Relaxed structures from a DFT study of these cases:
- N on O's site with added H near the interface of amorphous Al2O3 on amorphous InGaZnO4
- N on O's site near the interface of amorphous Al2O3 on amorphous InGaZnO4

They can include metastable forms and reference structures, such as a clean host or a free molecule. Learned potentials proposed many of the starting structures, and made any amorphous part.

A periodic cell (Al52Ga20HIn20NO157Zn20, charge +4, net moment 2 μB), relaxed in r2SCAN:
271
Lattice="11 0 0 0 11 0 0 0 25.6374" pbc="T T T"
O 7.47 9.333 0.18
O 0.468 10.098 0.253
In 2.504 3.877 0.409
In 9.424 9.624 0.642
Zn 3.433 0.612 0.679
O 5.796 7.076 0.76
Zn 6.273 10.614 0.822
O 5.725 3.108 1.14
Ga 5.612 5.159 1.064
In 3.649 7.46 1.052
O 9.136 4.333 1.234
O 3.774 5.333 1.248
In 0.176 6.224 1.225
O 1.485 7.838 1.151
Zn 10.698 3.115 1.532
O 3.531 9.852 1.54
O 10.87 1.207 1.615
O 2.897 2.204 1.655
Zn 1.638 9.698 1.848
O 0.83 4.507 2.248
O 8.566 7.572 2.358
O 5.953 0.167 2.618
Ga 6.028 2.053 2.578
O 8.967 10.333 2.608
N 9.68 7.212 2.732
Zn 8.165 4.218 2.949
O 6.41 5.261 2.857
O 4.359 7.657 3.054
Ga 10.42 0.334 3.17
O 7.728 2.268 3.159
Ga 2.915 2.042 3.463
O 0.587 9.791 3.494
In 4.353 9.806 3.526
O 1.302 6.786 3.632
O 4.742 2.539 3.86
O 2.97 0.317 4.027
Ga 1.441 4.891 3.951
In 6.206 7.13 3.959
Ga 0.078 8.054 4.028
Zn 5.053 4.564 4.167
In 7.535 10.576 4.168
O 1.712 3.009 4.413
O 9.292 4.143 4.539
H 8.793 6.776 4.533
Zn 3.096 7.08 4.477
O 3.275 5.143 4.6
O 6.1 9.143 4.572
O 10.231 1.248 4.725
Zn 8.417 2.272 4.975
O 8.006 6.832 5.093
Zn 1.833 10.201 5.094
O 3.206 8.835 5.222
Zn 10.948 3.061 5.538
O 6.331 3.918 5.531
Ga 5.476 2.274 5.645
O 6.788 0.999 5.658
O 10.636 8.052 5.738
O 0.789 4.955 5.769
O 8.72 10.112 5.848
O 5.32 6.619 5.901
In 8.281 4.891 6.167
In 2.642 4.048 6.403
O 3.893 2.244 6.545
In 4.796 8.461 6.682
O 9.279 2.555 6.811
Zn 0.26 6.469 6.814
O 1.001 10.669 6.763
In 9.99 0.476 6.881
In 8.802 8.257 6.857
Zn 2.418 1.05 7.208
O 1.185 2.643 7.19
O 4.561 10.495 7.156
O 9.395 6.248 7.448
Zn 5.61 5.45 7.502
O 1.696 7.486 7.588
In 6.61 10.883 7.621
O 6.917 8.715 7.705
O 3.981 4.458 7.931
Ga 0.959 9.135 7.896
O 7.338 4.503 7.961
O 8.498 0.383 8.403
O 6.044 1.881 8.456
Ga 4.373 2.712 8.542
O 10.2 8.931 8.492
In 8.037 2.597 8.587
O 4.289 8.305 8.775
O 3.302 1.16 8.999
In 0.321 3.097 9.045
Ga 3.975 10.202 8.967
Zn 8.502 5.566 9.148
O 2.106 9.745 9.241
O 10.994 1.02 9.251
Zn 2.482 7.379 9.343
O 5.908 6.151 9.359
O 9.471 3.835 9.632
In 6.292 8.204 9.727
O 5.705 10.405 9.778
Zn 1.687 0.419 10.069
O 1.825 3.967 10.056
Ga 10.065 7.929 10.116
O 8.332 7.166 10.233
In 9.426 0.215 10.406
O 4.59 3.397 10.362
O 0.529 6.896 10.35
Zn 6.029 1.26 10.513
Ga 4.783 5.268 10.494
O 7.922 1.732 10.611
O 3.277 6.418 10.766
Ga 2.949 3.009 11.251
O 9.816 9.381 11.271
O 2.128 1.418 11.603
In 1.255 5.391 11.653
In 9.12 3.009 11.77
O 3.373 9.359 11.837
Zn 7.54 6.412 12.024
Ga 4.214 7.542 12.014
O 5.89 8.509 11.965
O 5.457 5.956 12.125
O 5.165 1.254 12.22
O 10.107 1.036 12.314
O 10.969 3.696 12.254
O 8.111 4.668 12.446
Zn 4.936 10.362 12.405
O 2.874 4.234 12.578
Ga 0.865 1.253 12.92
Ga 9.799 8.983 13.082
O 8.289 7.844 13.242
Ga 2.244 9.113 13.291
O 0.512 8.276 13.409
Zn 4.364 4.911 13.511
O 3.21 7.346 13.512
Ga 5.956 2.025 13.658
O 7.838 2.197 13.692
O 0.594 5.612 13.666
Ga 6.665 8.498 13.8
O 1.45 10.758 13.826
O 5.889 3.819 14.019
Al 0.018 4.006 14.074
Al 7.713 4.127 14.084
O 6.209 10.248 14.065
O 0.705 2.365 14.343
O 9.498 10.06 14.541
Al 0.615 7.002 14.655
In 9.285 1.159 14.861
O 9.382 3.822 14.861
O 7.428 5.635 15.065
O 3.049 9.267 15.08
O 5.706 7.662 15.24
Al 3.599 7.547 15.326
O 5.317 1.497 15.354
O 4.103 5.728 15.361
O 10.164 7.292 15.591
Al 1.861 10.469 15.575
Al 6.148 10.972 15.678
O 3.017 3.408 15.758
O 1.938 6.804 15.757
Al 5.796 5.765 15.868
O 0.627 4.258 16.015
Al 9.788 9.041 16.003
Al 1.351 2.517 16.064
Al 2.412 5.065 16.05
Al 8.612 6.548 16.067
O 7.795 0.348 16.24
O 2.188 0.999 16.28
O 8.154 8.322 16.338
Al 4.566 2.808 16.369
O 0.413 9.71 16.369
O 10.481 1.904 16.556
Al 9.79 3.628 16.693
O 5.71 4.154 16.79
O 5.501 9.806 16.819
Al 6.491 8.283 16.944
O 8.049 2.848 17.244
O 8.925 5.199 17.21
O 3.934 7.705 17.275
O 6.652 6.446 17.39
Al 7.263 4.365 17.62
O 2.684 10.191 17.733
Al 7.865 1.194 17.793
O 2.466 5.231 17.819
Al 4.147 9.348 17.845
O 4.245 1.952 17.872
O 1.507 2.596 18.042
Al 2.59 1.061 18.115
Al 0.943 9.608 18.082
Al 2.706 6.896 18.298
O 10.302 3.565 18.533
Al 10.845 1.816 18.625
O 1.346 7.965 18.575
O 10.171 9.12 18.606
O 6.453 0.577 18.684
Al 1.169 4.311 18.671
O 6.743 8.548 18.731
O 9.269 0.858 18.802
O 0.818 0.233 18.853
O 0.15 5.746 19.099
Al 7.212 6.841 19.149
O 7.457 4.739 19.345
Al 9.452 5.072 19.279
Al 10.688 7.477 19.325
Al 5.038 1.531 19.41
O 8.943 6.849 19.357
O 4.545 9.377 19.639
Al 9.448 10.331 19.667
Al 6.366 10.009 19.791
O 3.337 0.895 19.865
O 3.51 6.745 19.881
O 2.022 4.202 20.288
O 5.876 2.842 20.406
O 5.973 6.428 20.366
O 0.422 1.962 20.468
O 7.967 10.172 20.544
Al 0.911 0.243 20.734
Al 6.111 4.66 20.72
Al 4.839 7.794 20.698
O 5.547 0.355 20.927
O 2.023 9.809 20.893
Al 3.716 10.48 20.943
Al 2.994 5.495 21.006
O 9.689 4.765 21.067
O 0.054 7.554 21.063
O 10.392 10.408 21.117
Al 1.365 3.03 21.433
O 6.174 8.775 21.519
Al 6.481 1.702 21.684
O 4.413 4.648 21.717
Al 0.117 5.819 21.803
Al 1.653 8.192 21.764
O 3.619 8.265 21.978
O 1.885 6.348 22.052
Al 7.618 9.52 22.134
O 8.181 2.138 22.177
Al 8.723 3.881 22.217
O 7.133 4.725 22.243
O 2.742 2.401 22.4
O 0.923 0.49 22.601
O 0.628 4.087 22.575
O 3.82 10.893 22.796
Al 4.142 3.332 22.878
Al 10.619 10.2 22.867
O 9.085 9.032 23.035
O 5.564 2.251 23.119
O 7.076 10.999 23.138
Al 2.439 0.881 23.282
O 0.78 8.868 23.325
O 10.33 6.084 23.381
Al 6.639 5.709 23.62
Al 4.16 8.011 23.603
Al 8.344 1.197 23.733
Al 5.337 10.836 23.712
O 5.246 6.679 23.771
O 9.261 3.833 23.926
Al 9.442 7.469 23.853
Al 0.005 4.35 24.171
O 7.755 6.997 24.192
O 9.851 0.375 24.279
O 5.366 9.165 24.314
O 4.042 3.426 24.643
O 2.876 8.076 24.771
O 2.1 0.854 24.969
Al 5.656 2.563 25.027
O 6.597 4.583 25.033
Al 1.127 8.485 25.044
O 7.524 2.021 25.077
Al 6.51 7.974 25.068
O 5.178 0.748 25.276
O 0.338 2.814 25.253
O 1.084 5.27 25.263
Al 0.365 0.984 25.439
Ga 8.222 3.714 25.431
O 10.27 7.822 25.424

A periodic cell (Al52Ga20HIn20NO157Zn20, charge +4, net moment 2 μB), relaxed in r2SCAN:
271
Lattice="11 0 0 0 11 0 0 0 25.6374" pbc="T T T"
O 7.489 9.308 0.179
In 9.457 9.71 0.238
O 0.523 10.1 0.231
In 2.522 3.881 0.417
Zn 3.453 0.58 0.72
O 5.823 7.085 0.75
Zn 6.246 10.541 0.842
Ga 5.659 5.178 1.08
In 3.696 7.462 1.086
O 1.527 7.823 1.139
O 5.775 3.09 1.157
In 0.218 6.23 1.236
O 9.107 4.231 1.301
O 3.812 5.325 1.261
Zn 10.718 3.105 1.536
O 10.816 1.175 1.602
O 3.517 9.804 1.553
O 2.906 2.193 1.66
Zn 1.615 9.648 1.886
O 0.857 4.497 2.233
O 8.619 7.609 2.396
O 8.882 10.336 2.536
O 5.883 0.147 2.606
Ga 5.988 2.029 2.595
N 9.718 7.171 2.727
H 8.905 9.391 2.764
O 6.432 5.253 2.852
Zn 8.126 4.168 3.003
O 4.429 7.63 3.102
Ga 10.437 0.32 3.185
O 7.669 2.093 3.307
Ga 2.885 2.028 3.477
O 0.472 9.719 3.464
O 1.321 6.766 3.639
In 4.298 9.78 3.562
O 4.714 2.521 3.878
O 2.852 0.28 3.968
Ga 1.425 4.874 3.965
Zn 5.009 4.595 4.058
In 6.263 7.182 4.108
Ga 0.043 7.947 4.105
In 7.381 10.786 4.281
O 1.672 2.996 4.4
Zn 3.146 7.048 4.534
O 9.265 4.081 4.565
O 3.251 5.103 4.598
O 10.24 1.24 4.707
O 6.031 9.26 4.661
Zn 8.47 2.305 5.094
O 8.009 6.966 5.133
Zn 1.725 10.165 5.075
O 3.135 8.84 5.219
O 6.254 4.059 5.501
Zn 10.99 3.007 5.59
Ga 5.473 2.405 5.676
O 8.752 10.143 5.725
O 6.754 1.111 5.838
O 0.773 4.959 5.788
O 10.739 8.154 5.828
O 5.149 6.679 5.936
In 8.277 5.111 6.053
In 2.64 4.087 6.443
O 3.898 2.293 6.57
In 8.724 8.269 6.723
In 4.696 8.512 6.748
O 1.004 10.687 6.774
O 9.393 2.477 6.881
Zn 0.264 6.482 6.858
In 9.968 0.402 6.952
Zn 2.503 0.995 7.189
O 1.249 2.633 7.202
O 4.408 10.533 7.246
Zn 5.611 5.433 7.439
O 9.414 6.313 7.466
O 1.73 7.486 7.606
O 6.862 8.79 7.699
In 6.478 10.936 7.738
O 7.381 4.514 7.844
Ga 0.935 9.122 7.855
O 3.97 4.492 7.982
O 8.418 0.373 8.418
O 10.165 8.98 8.447
O 6.007 1.949 8.525
In 8.03 2.623 8.551
Ga 4.314 2.735 8.581
O 4.272 8.327 8.866
O 3.256 1.189 9.046
In 0.283 3.102 8.988
Zn 8.474 5.583 9.095
Ga 3.904 10.202 9.096
O 10.914 1.033 9.24
O 5.921 6.132 9.317
O 2.034 9.742 9.267
Zn 2.421 7.419 9.399
O 9.453 3.865 9.623
In 6.298 8.196 9.707
O 5.652 10.455 9.85
Zn 1.602 0.451 10.033
O 1.774 3.966 10.047
Ga 10.031 7.958 10.053
O 8.307 7.176 10.212
O 0.494 6.921 10.331
In 9.352 0.224 10.409
O 4.544 3.407 10.401
Ga 4.758 5.279 10.438
Zn 5.983 1.375 10.543
O 7.896 1.779 10.602
O 3.249 6.404 10.769
O 9.78 9.386 11.244
Ga 2.888 3.018 11.261
O 2.089 1.41 11.589
In 1.211 5.391 11.623
In 9.116 3.035 11.739
O 3.391 9.354 11.805
Zn 7.534 6.414 11.999
Ga 4.219 7.531 11.992
O 5.903 8.495 11.958
O 5.443 5.946 12.087
O 5.134 1.262 12.247
O 10.059 1.025 12.328
O 10.981 3.644 12.252
Zn 4.983 10.356 12.338
O 8.113 4.679 12.45
O 2.809 4.228 12.608
Ga 0.829 1.244 12.898
Ga 9.797 8.983 13.049
O 8.294 7.833 13.242
Ga 2.26 9.122 13.263
O 0.52 8.288 13.37
Zn 4.343 4.909 13.473
O 3.221 7.354 13.497
O 0.504 5.62 13.612
Ga 5.934 2.032 13.671
O 7.81 2.205 13.691
Ga 6.668 8.49 13.792
O 1.45 10.756 13.803
O 5.868 3.833 14.024
Al 0.017 3.989 14.063
Al 7.705 4.115 14.074
O 6.222 10.239 14.061
O 0.65 2.313 14.356
O 9.504 10.067 14.511
Al 0.611 7.003 14.601
In 9.302 1.18 14.819
O 9.376 3.795 14.853
O 7.432 5.619 15.068
O 3.036 9.26 15.077
O 5.713 7.646 15.239
Al 3.586 7.537 15.31
O 5.323 1.488 15.37
O 4.092 5.719 15.357
Al 1.84 10.462 15.546
O 10.172 7.302 15.552
O 1.925 6.786 15.709
Al 6.169 10.965 15.671
O 3.014 3.395 15.772
Al 5.79 5.75 15.848
O 0.631 4.25 15.95
Al 2.392 5.055 16.036
Al 8.634 6.547 16.029
Al 9.788 9.044 15.957
Al 1.352 2.502 16.061
O 7.816 0.363 16.228
O 2.183 0.975 16.283
O 8.167 8.314 16.329
Al 4.57 2.8 16.374
O 0.404 9.706 16.368
O 10.49 1.915 16.59
Al 9.804 3.642 16.676
O 5.712 4.148 16.792
O 5.521 9.794 16.819
Al 6.507 8.265 16.936
O 8.96 5.219 17.19
O 8.073 2.873 17.255
O 3.917 7.697 17.262
O 6.655 6.428 17.39
Al 7.278 4.396 17.597
Al 7.88 1.212 17.779
O 2.376 5.249 17.811
Al 4.157 9.338 17.831
O 2.685 10.166 17.763
O 4.248 1.935 17.873
O 1.527 2.592 18.037
Al 2.594 1.042 18.112
Al 0.937 9.59 18.08
Al 2.711 6.89 18.302
O 10.362 3.624 18.519
Al 10.859 1.824 18.588
O 1.311 7.915 18.559
O 10.183 9.127 18.646
O 6.473 0.579 18.68
O 6.773 8.531 18.729
O 0.82 0.23 18.838
O 9.275 0.89 18.81
Al 1.209 4.275 18.758
Al 7.242 6.822 19.139
O 7.474 4.743 19.333
Al 9.456 5.037 19.334
O 8.989 6.816 19.332
Al 5.047 1.525 19.407
Al 10.693 7.495 19.385
O 0.234 5.695 19.494
O 4.572 9.366 19.631
Al 9.465 10.362 19.667
Al 6.391 10.004 19.777
O 3.343 0.884 19.873
O 3.565 6.719 19.852
O 2.186 4.109 20.28
O 0.465 1.977 20.444
O 5.885 2.838 20.411
O 6.021 6.423 20.384
O 7.988 10.166 20.544
Al 0.944 0.256 20.71
Al 6.139 4.653 20.729
Al 4.874 7.784 20.69
O 5.565 0.346 20.921
O 2.037 9.802 20.885
Al 3.736 10.463 20.936
Al 3.045 5.478 20.994
O 9.613 4.705 21.09
O 0.016 7.652 21.117
O 10.406 10.46 21.114
Al 1.442 2.996 21.431
O 6.199 8.767 21.524
Al 0.124 5.792 21.64
Al 6.486 1.694 21.677
O 4.456 4.66 21.756
Al 1.667 8.184 21.759
O 1.881 6.344 21.957
O 3.644 8.238 21.968
Al 7.644 9.511 22.133
O 8.188 2.107 22.187
Al 8.713 3.841 22.263
O 7.128 4.681 22.271
O 2.795 2.381 22.426
O 0.659 4.068 22.517
O 0.951 0.504 22.601
Al 10.68 10.186 22.828
O 3.843 10.861 22.791
Al 4.182 3.327 22.899
O 5.579 2.205 23.134
O 9.125 9.04 23.055
O 7.101 10.968 23.153
Al 2.476 0.86 23.287
O 10.379 6.045 23.287
O 0.848 8.887 23.322
Al 6.676 5.692 23.632
Al 4.196 8.019 23.596
Al 8.34 1.181 23.732
Al 5.356 10.843 23.718
O 5.32 6.714 23.781
Al 9.504 7.42 23.785
O 9.293 3.818 23.954
Al 0.045 4.38 24.111
O 7.813 6.982 24.168
O 9.852 0.342 24.301
O 5.388 9.174 24.323
O 4.083 3.428 24.661
O 2.923 8.039 24.769
O 2.158 0.845 24.975
Al 6.528 7.944 25.03
Al 1.189 8.461 25.033
O 7.538 2 25.078
Al 5.671 2.534 25.055
O 6.634 4.587 25.056
O 1.096 5.277 25.248
O 5.191 0.728 25.296
O 0.392 2.812 25.254
O 10.335 7.812 25.345
Al 0.444 1 25.468
Ga 8.239 3.686 25.455

A periodic cell (Al52Ga20HIn20NO157Zn20, charge +4, net moment 2 μB), relaxed in r2SCAN:
271
Lattice="11 0 0 0 11 0 0 0 25.6374" pbc="T T T"
O 7.494 9.344 0.14
O 0.462 10.06 0.198
In 2.714 3.959 0.342
Zn 3.373 0.677 0.677
O 5.853 7.079 0.717
In 9.435 9.508 0.731
Zn 6.298 10.616 0.824
H 8.447 5.589 0.99
O 5.653 3.107 1.123
Ga 5.658 5.19 1.084
In 3.741 7.567 1.056
O 1.571 7.871 1.137
O 8.838 4.715 1.161
O 3.822 5.415 1.262
In 0.318 6.265 1.327
O 3.514 9.911 1.531
O 10.967 1.055 1.655
O 2.716 2.302 1.66
Zn 0.281 2.904 1.657
Zn 1.609 9.741 1.861
O 8.579 7.537 2.325
O 0.544 4.546 2.429
O 5.958 0.19 2.609
Ga 6.044 2.076 2.572
O 8.92 10.332 2.613
N 9.694 7.229 2.739
O 6.412 5.294 2.858
O 7.741 2.33 3.133
Zn 8.135 4.27 3.086
O 4.444 7.693 3.061
Ga 10.394 0.276 3.22
Ga 2.906 2.08 3.497
O 0.536 9.727 3.491
In 4.336 9.839 3.546
O 1.271 6.794 3.618
O 4.728 2.56 3.829
O 2.895 0.33 3.966
Ga 1.362 4.916 4.043
Zn 5.014 4.623 4.132
In 6.277 7.184 4.112
Ga 0 8.006 4.111
In 7.509 10.595 4.202
O 1.659 3.021 4.407
Zn 3.12 7.092 4.445
O 9.303 4.091 4.602
O 3.228 5.146 4.583
O 10.225 1.229 4.735
O 6.035 9.234 4.659
Zn 8.452 2.272 5.01
O 8.029 6.939 5.143
Zn 1.77 10.192 5.069
O 3.168 8.856 5.192
O 6.299 4.008 5.487
Ga 5.497 2.356 5.637
Zn 10.96 3.021 5.614
O 6.803 1.072 5.661
O 0.781 4.975 5.85
O 10.749 8.156 5.85
O 8.721 10.13 5.84
O 5.176 6.647 5.927
In 8.294 5.088 6.093
In 2.655 4.093 6.445
O 3.907 2.283 6.518
In 4.707 8.488 6.728
In 8.75 8.235 6.762
O 1.025 10.698 6.766
O 9.366 2.486 6.868
Zn 0.283 6.503 6.905
In 9.988 0.423 6.954
Zn 2.483 1.032 7.187
O 1.248 2.648 7.207
O 4.493 10.527 7.195
Zn 5.63 5.456 7.475
O 9.436 6.295 7.497
O 1.761 7.502 7.615
In 6.567 10.901 7.637
O 6.881 8.749 7.702
O 7.377 4.523 7.875
Ga 0.956 9.134 7.854
O 4.002 4.474 7.96
O 8.45 0.373 8.433
O 6.045 1.914 8.441
O 10.2 8.971 8.474
In 8.045 2.621 8.555
Ga 4.369 2.723 8.55
O 4.29 8.334 8.84
O 3.294 1.189 9.016
In 0.304 3.108 9.015
Ga 3.956 10.225 9.031
Zn 8.484 5.582 9.127
O 2.083 9.757 9.244
O 10.948 1.035 9.253
O 5.931 6.144 9.345
Zn 2.453 7.453 9.414
O 9.464 3.86 9.629
In 6.306 8.212 9.716
O 5.686 10.447 9.817
Zn 1.643 0.44 10.04
O 1.809 3.966 10.049
Ga 10.06 7.958 10.08
O 8.331 7.182 10.229
In 9.387 0.226 10.423
O 4.592 3.395 10.371
O 0.531 6.932 10.362
Zn 6.02 1.321 10.517
Ga 4.781 5.272 10.467
O 7.913 1.772 10.607
O 3.275 6.412 10.772
Ga 2.935 3.003 11.238
O 9.813 9.392 11.27
O 2.108 1.413 11.589
In 1.263 5.398 11.644
In 9.125 3.038 11.748
O 3.385 9.346 11.828
Zn 7.542 6.411 12.004
Ga 4.227 7.53 12.012
O 5.904 8.5 11.959
O 5.46 5.948 12.11
O 5.158 1.258 12.228
O 10.966 3.717 12.249
O 10.089 1.052 12.345
Zn 4.967 10.357 12.354
O 8.105 4.672 12.452
O 2.871 4.222 12.571
Ga 0.864 1.247 12.92
Ga 9.809 8.962 13.07
O 8.298 7.826 13.243
Ga 2.258 9.109 13.284
O 0.526 8.266 13.41
Zn 4.365 4.902 13.493
O 3.222 7.342 13.515
Ga 5.947 2.026 13.664
O 7.826 2.201 13.706
O 0.643 5.598 13.683
Ga 6.675 8.488 13.791
O 1.452 10.751 13.822
O 5.884 3.821 14.034
Al 0.028 4.003 14.062
Al 7.717 4.115 14.084
O 6.219 10.237 14.054
O 0.736 2.377 14.333
O 9.504 10.041 14.529
Al 0.638 6.996 14.66
In 9.283 1.14 14.832
O 9.397 3.825 14.855
O 7.434 5.616 15.073
O 3.051 9.257 15.083
O 5.715 7.648 15.236
Al 3.611 7.536 15.324
O 5.319 1.483 15.36
O 4.107 5.715 15.357
O 10.176 7.274 15.583
Al 1.857 10.457 15.568
Al 6.153 10.957 15.665
O 3.021 3.392 15.764
O 1.951 6.797 15.78
Al 5.8 5.743 15.865
Al 9.793 9.023 15.985
Al 1.356 2.504 16.059
O 0.635 4.245 16.05
Al 2.425 5.051 16.052
Al 8.628 6.528 16.058
O 7.8 0.326 16.229
O 2.187 0.983 16.282
O 8.166 8.3 16.336
Al 4.57 2.793 16.372
O 0.414 9.694 16.368
O 10.485 1.885 16.54
Al 9.799 3.61 16.684
O 5.71 4.139 16.801
O 5.51 9.793 16.813
Al 6.498 8.266 16.93
O 8.054 2.828 17.228
O 8.928 5.182 17.212
O 3.95 7.69 17.274
O 6.656 6.43 17.392
Al 7.274 4.346 17.612
O 2.688 10.177 17.736
Al 7.871 1.175 17.778
O 2.496 5.206 17.826
Al 4.152 9.336 17.832
O 4.245 1.933 17.874
Al 2.591 1.042 18.113
O 1.508 2.575 18.054
Al 0.948 9.589 18.078
Al 2.71 6.881 18.282
O 10.295 3.534 18.538
Al 10.846 1.794 18.623
Al 1.156 4.302 18.635
O 1.361 7.954 18.578
O 10.178 9.091 18.612
O 6.462 0.561 18.687
O 6.765 8.542 18.719
O 9.271 0.833 18.793
O 0.817 0.21 18.856
O 0.131 5.741 18.986
Al 7.223 6.838 19.136
O 7.479 4.694 19.346
Al 9.461 5.059 19.264
Al 10.7 7.449 19.316
Al 5.038 1.501 19.404
O 8.943 6.83 19.39
O 4.556 9.354 19.628
Al 9.452 10.307 19.659
Al 6.375 9.99 19.778
O 3.342 0.865 19.867
O 3.496 6.737 19.881
O 1.944 4.226 20.304
O 5.967 6.399 20.323
O 5.885 2.801 20.408
O 0.411 1.93 20.48
O 7.97 10.17 20.546
Al 0.913 0.211 20.732
Al 6.12 4.634 20.681
Al 4.849 7.771 20.671
O 5.544 0.312 20.931
O 2.025 9.78 20.891
Al 3.718 10.446 20.946
Al 2.995 5.475 20.992
O 9.751 4.75 21.067
O 0.106 7.475 21.054
O 10.397 10.363 21.112
Al 1.341 3.013 21.437
O 6.198 8.725 21.504
Al 6.511 1.648 21.661
O 4.422 4.612 21.661
Al 1.68 8.157 21.757
Al 0.173 5.774 21.851
O 3.642 8.271 21.959
O 1.939 6.314 22.103
Al 7.629 9.483 22.122
O 8.2 2.119 22.172
Al 8.724 3.867 22.168
O 7.136 4.71 22.205
O 2.749 2.374 22.36
O 0.926 0.447 22.602
O 0.644 4.022 22.652
Al 4.177 3.276 22.791
O 3.804 10.884 22.819
Al 10.621 10.155 22.858
O 9.091 8.975 23.025
O 5.584 2.188 23.101
O 7.082 10.975 23.12
Al 2.423 0.883 23.284
O 0.784 8.821 23.315
O 10.427 6.069 23.439
Al 6.671 5.68 23.604
Al 4.198 8.014 23.576
Al 8.35 1.15 23.712
O 5.308 6.697 23.733
Al 5.336 10.858 23.711
O 9.211 3.921 23.88
Al 9.493 7.437 23.873
O 9.845 0.331 24.226
Al 10.972 4.308 24.227
O 7.811 6.936 24.225
O 5.39 9.174 24.296
O 4.091 3.43 24.555
O 2.918 8.071 24.75
O 2.031 0.988 24.969
Al 5.676 2.565 25.007
O 6.585 4.53 25.001
Al 6.548 7.976 25.018
Al 1.167 8.481 25.033
O 7.548 1.985 25.082
O 5.161 0.76 25.287
O 10.976 2.751 25.334
Al 0.265 0.934 25.407
Ga 8.235 3.663 25.373
O 1.096 5.126 25.375
O 10.308 7.762 25.464
